Relaxed structures from a DFT study of Sb on Ge's site in free-standing monolayer GeS (puckered)

They can include metastable forms and reference structures, such as a clean host or a free molecule. Learned potentials proposed many of the starting structures, and made any amorphous part.

A slab (Ge49S50Sb, charge -2, net moment 1 μB), relaxed in HSE06:
100
Lattice="17.7165 0 0 0 23.2662 0 0 0 19" pbc="T T F"
Ge 3.539 13.952 7.729
Ge 7.087 13.962 7.712
Ge 10.642 13.962 7.719
Ge 14.184 13.952 7.741
Ge 10.615 18.548 7.69
Ge 7.08 18.551 7.687
Ge 7.116 9.225 7.837
Ge 10.645 9.205 7.848
Ge 0.006 9.289 7.833
Ge 3.589 9.284 7.817
Ge 0 13.956 7.753
Ge 3.522 18.639 7.78
Ge 14.182 18.637 7.783
Ge 7.082 23.13 7.792
Ge 10.614 23.114 7.807
Ge 14.16 9.262 7.854
S 8.845 16.888 7.92
Ge 17.712 18.677 7.853
Ge 3.511 4.546 7.957
Ge 7.038 4.502 7.99
Ge 10.731 4.491 8.048
Ge 0.026 4.59 7.967
S 1.769 12.343 8.046
S 5.315 12.348 8.022
S 12.412 12.348 8.04
S 8.866 12.359 8.02
S 5.27 16.97 7.974
S 12.432 16.969 7.974
S 5.337 21.496 7.995
S 8.845 21.501 8.022
S 12.349 21.463 8.005
Ge 3.56 23.24 8.013
Ge 14.275 4.471 8.144
S 15.953 12.341 8.057
S 1.752 17.017 8.051
S 15.956 17.017 8.056
Ge 14.114 23.201 8.054
S 8.875 7.623 8.214
S 12.421 7.64 8.235
S 1.802 7.724 8.153
S 5.336 7.673 8.198
S 15.944 7.709 8.2
S 1.724 21.653 8.231
S 15.975 21.653 8.243
Ge -0.001 0.104 8.262
S 5.27 2.928 8.336
S 8.881 2.96 8.28
S 1.747 3.078 8.33
S 12.48 2.905 8.479
S 16.076 2.998 8.618
S 0.001 14.68 10.034
S 3.539 14.672 10.007
S 7.076 14.678 9.987
S 10.636 14.687 9.992
S 14.176 14.678 10.017
S 10.599 19.145 9.974
S 7.08 19.165 9.972
S 7.11 0.496 10.103
S 10.559 0.458 10.125
S 0.014 10.076 10.108
S 3.566 10.086 10.087
S 7.106 10.079 10.083
S 10.633 10.072 10.09
S 14.171 10.082 10.114
S 3.561 19.276 10.071
S 14.139 19.265 10.076
Ge 8.852 16.31 10.227
S -0.001 19.267 10.153
S 13.991 0.223 10.337
S 3.654 0.334 10.281
S 7.086 5.33 10.251
S 10.65 5.339 10.297
S 3.545 5.423 10.253
S 0.05 5.554 10.261
Ge 5.335 11.693 10.328
Ge 8.868 11.69 10.326
Ge 12.396 11.689 10.345
Ge 1.776 16.293 10.32
Ge 5.309 16.297 10.266
Ge 12.403 16.306 10.269
Ge 15.942 16.295 10.325
Ge 8.847 20.743 10.302
Ge 5.345 20.903 10.295
Ge 12.345 20.885 10.312
S 14.221 5.427 10.358
Ge 1.789 11.684 10.353
Ge 15.953 11.682 10.362
Ge 8.846 2.062 10.504
Ge 8.857 6.922 10.521
Ge 5.331 6.964 10.516
Ge 1.837 7.097 10.494
Ge 15.974 7.091 10.535
Ge 1.791 20.895 10.475
Ge 15.912 20.875 10.489
Ge 5.25 1.985 10.586
Ge 12.406 6.973 10.555
S 17.609 0.38 10.656
Ge 12.42 1.893 10.695
Ge 16.212 2.395 10.985
Sb 1.139 2.439 11.313

A slab (Ge49S50Sb, charge +1), relaxed in rev-vdW-DF2:
100
Lattice="18.3517 0 0 0 21.881 0 0 0 19" pbc="T T F"
Ge 3.675 0 8.195
Ge 7.345 0.028 8.2
Ge 11.011 0.015 8.196
Ge 14.677 0.027 8.201
Ge 18.347 0 8.198
Ge 7.385 4.423 8.163
Ge 11.012 4.407 8.164
Ge 14.639 4.422 8.165
Ge 3.74 4.476 8.158
Ge 18.282 4.475 8.16
Ge 3.677 8.777 8.173
Ge 7.349 8.77 8.173
Ge 11.011 8.783 8.171
Ge 14.674 8.772 8.174
Ge 18.345 8.778 8.173
Ge -0.001 13.127 8.194
Ge 3.671 13.126 8.194
Ge 7.342 13.129 8.192
Ge 11.011 13.125 8.19
Ge 14.68 13.13 8.192
Ge 0.002 17.487 8.21
Ge 3.669 17.487 8.21
Ge 7.337 17.503 8.209
Ge 11.01 17.52 8.211
Ge 14.685 17.504 8.209
S 1.835 2.81 8.368
S 5.524 2.793 8.409
S 9.186 2.761 8.422
S 12.837 2.761 8.424
S 16.498 2.793 8.414
S 1.834 7.13 8.408
S 5.504 7.114 8.416
S 9.18 7.133 8.411
S 12.843 7.134 8.412
S 16.518 7.114 8.418
S 1.835 11.483 8.433
S 5.508 11.487 8.435
S 9.174 11.485 8.435
S 12.847 11.485 8.435
S 16.514 11.488 8.435
S 1.836 15.854 8.461
S 5.504 15.862 8.461
S 9.175 15.881 8.462
S 12.846 15.882 8.462
S 16.518 15.862 8.46
S 1.835 20.271 8.48
S 5.489 20.278 8.483
S 9.164 20.266 8.459
S 12.857 20.265 8.459
S 16.533 20.277 8.483
S 0.001 4.953 10.521
S 3.67 4.952 10.519
S 7.355 4.957 10.532
S 11.011 4.957 10.527
S 14.667 4.958 10.534
S -0.001 9.295 10.537
S 3.671 9.294 10.536
S 7.338 9.29 10.539
S 11.011 9.3 10.541
S 14.684 9.291 10.541
S 3.717 0.617 10.592
S 7.348 0.614 10.556
S 11.011 0.578 10.554
S 14.675 0.611 10.558
S 18.305 0.615 10.594
S -0.001 13.657 10.561
S 3.672 13.656 10.561
S 7.344 13.666 10.558
S 11.011 13.667 10.554
S 14.678 13.666 10.558
S 0.004 18.045 10.579
S 3.666 18.045 10.578
S 7.334 18.065 10.575
S 11.011 18.082 10.573
S 14.687 18.064 10.575
Ge 9.205 2.239 10.791
Ge 12.82 2.236 10.793
Sb 1.835 2.29 10.791
Ge 5.601 2.31 10.775
Ge 16.421 2.307 10.78
Ge 1.835 6.624 10.762
Ge 5.539 6.606 10.777
Ge 9.194 6.607 10.776
Ge 12.828 6.607 10.778
Ge 16.482 6.607 10.779
Ge 1.835 10.939 10.792
Ge 5.508 10.938 10.794
Ge 9.175 10.938 10.796
Ge 12.847 10.938 10.796
Ge 16.515 10.938 10.795
Ge 1.835 15.288 10.822
Ge 5.506 15.295 10.821
Ge 9.177 15.304 10.82
Ge 12.845 15.304 10.82
Ge 16.516 15.295 10.821
Ge 1.835 19.663 10.84
Ge 5.505 19.674 10.842
Ge 9.173 19.713 10.822
Ge 12.848 19.713 10.821
Ge 16.517 19.673 10.842

A slab (Ge49S50Sb, net moment 1 μB), relaxed in rev-vdW-DF2:
100
Lattice="18.3517 0 0 0 21.881 0 0 0 19" pbc="T T F"
Ge 0.025 4.325 7.992
Ge 3.645 4.325 7.994
S 1.835 2.732 8.111
Ge 7.329 4.352 8.097
Ge 11.011 4.387 8.114
Ge 14.692 4.353 8.096
Ge 0.007 8.736 8.113
Ge 3.663 8.736 8.113
Ge 7.324 8.753 8.131
Ge 11.011 8.754 8.125
Ge 14.698 8.752 8.131
Ge 7.335 0.021 8.168
Ge 14.687 0.021 8.168
Ge 0.026 0.072 8.176
Ge 3.645 0.071 8.177
Ge 0.002 13.14 8.152
Ge 3.668 13.14 8.152
Ge 7.338 13.135 8.155
Ge 11.011 13.132 8.156
Ge 14.683 13.134 8.155
Ge 0.002 17.529 8.177
Ge 3.668 17.529 8.178
Ge 7.333 17.527 8.17
Ge 11.011 17.532 8.179
Ge 14.689 17.527 8.17
Ge 11.011 21.874 8.151
S 5.506 2.692 8.34
S 16.515 2.693 8.338
S 1.835 7.085 8.334
S 9.168 7.114 8.347
S 12.854 7.114 8.347
S 9.183 2.741 8.364
S 12.839 2.741 8.364
S 5.499 7.106 8.357
S 16.523 7.106 8.358
S 1.835 11.5 8.383
S 5.503 11.497 8.385
S 9.175 11.492 8.391
S 12.847 11.492 8.391
S 16.519 11.497 8.385
S 1.835 15.889 8.417
S 5.499 15.886 8.415
S 9.17 15.892 8.409
S 12.852 15.892 8.409
S 16.523 15.885 8.415
S 9.17 20.246 8.415
S 12.852 20.245 8.415
S 1.835 20.301 8.448
S 5.48 20.303 8.447
S 16.543 20.304 8.446
S 0.028 4.854 10.404
S 3.643 4.855 10.405
S 7.354 0.593 10.523
S 11.011 0.568 10.503
S 14.669 0.593 10.522
S 7.328 4.917 10.455
S 11.011 4.947 10.471
S 14.694 4.917 10.455
S 0.007 9.284 10.476
S 3.664 9.284 10.476
S 7.334 9.287 10.493
S 11.011 9.28 10.488
S 14.689 9.287 10.494
S 0.002 13.677 10.515
S 3.669 13.677 10.515
S 7.339 13.677 10.514
S 11.011 13.685 10.513
S 14.683 13.677 10.514
S 0.003 18.075 10.54
S 3.667 18.075 10.54
S 7.334 18.071 10.531
S 11.011 18.066 10.54
S 14.689 18.072 10.531
S 3.701 0.583 10.591
S 18.323 0.587 10.589
Ge 9.195 2.222 10.734
Ge 12.828 2.222 10.734
Ge 5.558 2.273 10.719
Ge 16.465 2.275 10.718
Ge 1.835 6.499 10.693
Ge 5.466 6.516 10.706
Ge 16.556 6.515 10.707
Ge 9.163 6.573 10.703
Ge 12.859 6.573 10.702
Ge 1.835 10.922 10.735
Ge 5.492 10.923 10.737
Ge 9.172 10.922 10.743
Ge 12.85 10.922 10.743
Ge 16.53 10.923 10.737
Ge 1.835 15.315 10.769
Ge 5.503 15.315 10.767
Ge 9.173 15.321 10.761
Ge 12.849 15.321 10.761
Ge 16.519 15.314 10.767
Ge 1.835 19.711 10.8
Ge 5.506 19.703 10.798
Ge 9.175 19.709 10.771
Ge 12.847 19.71 10.771
Ge 16.517 19.704 10.798
Sb 1.837 2.233 11.008

A slab (Ge49S50Sb, charge -1), relaxed in rev-vdW-DF2:
100
Lattice="18.3517 0 0 0 21.881 0 0 0 19" pbc="T T F"
Ge 0.001 13.137 7.901
Ge 3.682 13.143 7.886
Ge 10.998 13.15 7.859
Ge 14.672 13.136 7.885
Ge 7.357 13.158 7.86
Ge 3.669 17.535 7.93
Ge 7.343 17.491 7.857
Ge 11.015 17.489 7.855
Ge 14.685 17.523 7.921
Ge 7.355 8.688 8.008
Ge 11.001 8.691 8.01
Ge 3.729 8.779 8.001
Ge 14.626 8.773 8.007
Ge 18.347 8.806 8.017
S 9.184 15.805 8.016
Ge 0 17.551 7.988
Ge 7.345 21.848 8.014
Ge 11.006 21.857 8.021
S 1.837 11.492 8.141
S 5.516 11.51 8.12
S 9.175 11.499 8.108
S 12.84 11.5 8.12
S 16.518 11.49 8.142
S 1.829 15.883 8.132
S 5.482 15.855 8.066
S 12.873 15.852 8.068
S 16.522 15.876 8.131
S 5.542 20.17 8.135
S 12.819 20.191 8.146
Ge 14.66 0.017 8.182
Ge 7.302 4.339 8.22
Ge 11.058 4.336 8.214
Ge 18.32 4.456 8.202
S 9.177 20.212 8.16
Ge 3.693 21.873 8.169
Ge 0.001 0.003 8.295
Ge 14.733 4.335 8.32
Ge 3.646 4.366 8.331
S 5.505 7.083 8.342
S 9.177 7.055 8.33
S 12.845 7.087 8.34
S 1.869 7.195 8.298
S 16.485 7.186 8.31
S 1.819 20.218 8.304
S 16.532 20.236 8.312
S 9.176 2.734 8.408
S 5.451 2.722 8.52
S 12.898 2.711 8.515
S 1.728 2.817 8.736
S 16.624 2.792 8.726
S 3.677 13.692 10.233
S 7.348 13.714 10.204
S 11.008 13.705 10.203
S 14.676 13.685 10.234
S 7.356 17.943 10.204
S 11.003 17.951 10.204
S 3.704 9.414 10.331
S 7.354 9.38 10.318
S 10.997 9.381 10.321
S 14.652 9.409 10.337
S 0.001 13.692 10.252
S 3.705 17.998 10.294
S 14.644 17.991 10.287
S 7.376 0.409 10.4
S 10.97 0.41 10.408
S 0.002 9.403 10.353
Ge 12.837 15.342 10.433
Ge 5.517 15.353 10.43
Ge 9.179 15.379 10.39
S 18.348 17.975 10.36
S 3.79 0.228 10.505
S 14.563 0.261 10.523
S 11.014 4.948 10.548
S 0.006 5.273 10.483
Ge 1.857 11.05 10.513
Ge 9.176 11.03 10.483
Ge 12.811 11.048 10.494
Ge 16.497 11.047 10.515
Ge 5.544 11.052 10.493
Ge 1.844 15.336 10.478
Ge 16.509 15.332 10.477
Ge 9.174 19.55 10.504
Ge 5.506 19.698 10.506
Ge 12.841 19.691 10.508
S 7.341 4.953 10.553
S 3.656 5.065 10.618
S 14.695 5.053 10.615
Ge 1.86 19.62 10.637
Ge 16.483 19.599 10.638
S 18.296 0.192 10.735
Ge 9.172 2.046 10.721
Ge 5.542 6.644 10.73
Ge 9.181 6.584 10.713
Ge 12.819 6.633 10.728
Ge 1.876 6.835 10.681
Ge 16.462 6.815 10.695
Ge 5.459 1.912 10.825
Ge 12.876 1.932 10.825
Ge 16.834 2.22 11.065
Sb 1.266 2.34 11.145

A slab (Ge49S50Sb, charge -2, net moment 1 μB), relaxed in rev-vdW-DF2:
100
Lattice="18.3517 0 0 0 21.881 0 0 0 19" pbc="T T F"
Ge 0.001 13.131 7.805
Ge 3.672 13.132 7.785
Ge 7.348 13.15 7.764
Ge 11.004 13.145 7.766
Ge 14.682 13.127 7.79
Ge 7.336 17.495 7.76
Ge 11.013 17.49 7.759
Ge 3.661 17.563 7.841
Ge 14.689 17.55 7.835
Ge 3.705 8.744 7.912
Ge 7.339 8.666 7.93
Ge 11.014 8.665 7.935
Ge 14.66 8.739 7.929
Ge 0.004 8.759 7.923
S 9.176 15.798 7.898
Ge -0.001 17.584 7.906
Ge 7.344 21.859 7.941
Ge 11.004 21.857 7.947
S 5.508 11.502 8.023
S 9.176 11.497 8.013
S 12.847 11.494 8.029
S 1.826 15.91 8.042
S 5.469 15.87 7.966
S 12.881 15.864 7.967
S 16.525 15.903 8.041
Ge 3.672 0.027 8.121
Ge 14.674 0.022 8.137
Ge 0.001 4.344 8.111
Ge 7.275 4.32 8.15
S 1.831 11.491 8.052
S 16.524 11.488 8.055
S 5.541 20.194 8.05
S 9.175 20.215 8.081
S 12.81 20.193 8.06
Ge 0.001 0.062 8.208
Ge 3.579 4.296 8.216
Ge 11.079 4.325 8.161
S 1.863 7.162 8.218
S 16.502 7.156 8.239
S 1.811 20.254 8.249
S 9.178 2.74 8.34
Ge 14.788 4.284 8.258
S 9.177 7.038 8.255
S 5.496 7.073 8.265
S 12.861 7.07 8.271
S 16.535 20.257 8.266
S 5.44 2.688 8.443
S 12.912 2.694 8.47
S 1.739 2.749 8.631
S 16.633 2.73 8.69
S 3.672 13.698 10.128
S 7.339 13.718 10.1
S 11.011 13.714 10.102
S 14.681 13.694 10.132
S 7.351 17.933 10.103
S 10.995 17.927 10.102
S 3.695 9.409 10.245
S 7.351 9.381 10.234
S 11.001 9.378 10.239
S 0.002 13.708 10.154
S 3.701 18.022 10.204
S 14.643 18.007 10.2
S 7.38 0.412 10.33
S 10.961 0.407 10.336
S 0.007 9.394 10.265
S 14.664 9.405 10.258
Ge 5.51 15.357 10.328
Ge 9.175 15.391 10.272
Ge 12.84 15.35 10.329
S 18.35 17.985 10.28
S 0.025 5.225 10.442
Ge 1.851 11.035 10.43
Ge 5.527 11.043 10.399
Ge 9.175 11.027 10.386
Ge 12.826 11.04 10.403
Ge 16.513 11.032 10.433
Ge 1.843 15.346 10.384
Ge 16.511 15.343 10.384
Ge 9.172 19.525 10.414
Ge 5.495 19.723 10.419
Ge 12.843 19.707 10.424
S 3.802 0.206 10.464
S 14.531 0.201 10.481
S 7.327 4.942 10.479
S 11.022 4.948 10.489
S 3.638 5.026 10.531
Ge 9.17 2.045 10.649
S 14.718 5.032 10.553
Ge 9.171 6.572 10.635
Ge 1.869 6.778 10.629
Ge 16.511 6.768 10.644
Ge 1.851 19.642 10.577
Ge 16.489 19.611 10.589
S 18.302 0.204 10.671
Ge 5.497 6.608 10.657
Ge 12.854 6.616 10.659
Ge 5.453 1.912 10.754
Ge 12.879 1.906 10.774
Ge 16.87 2.209 11.094
Sb 1.241 2.314 11.241
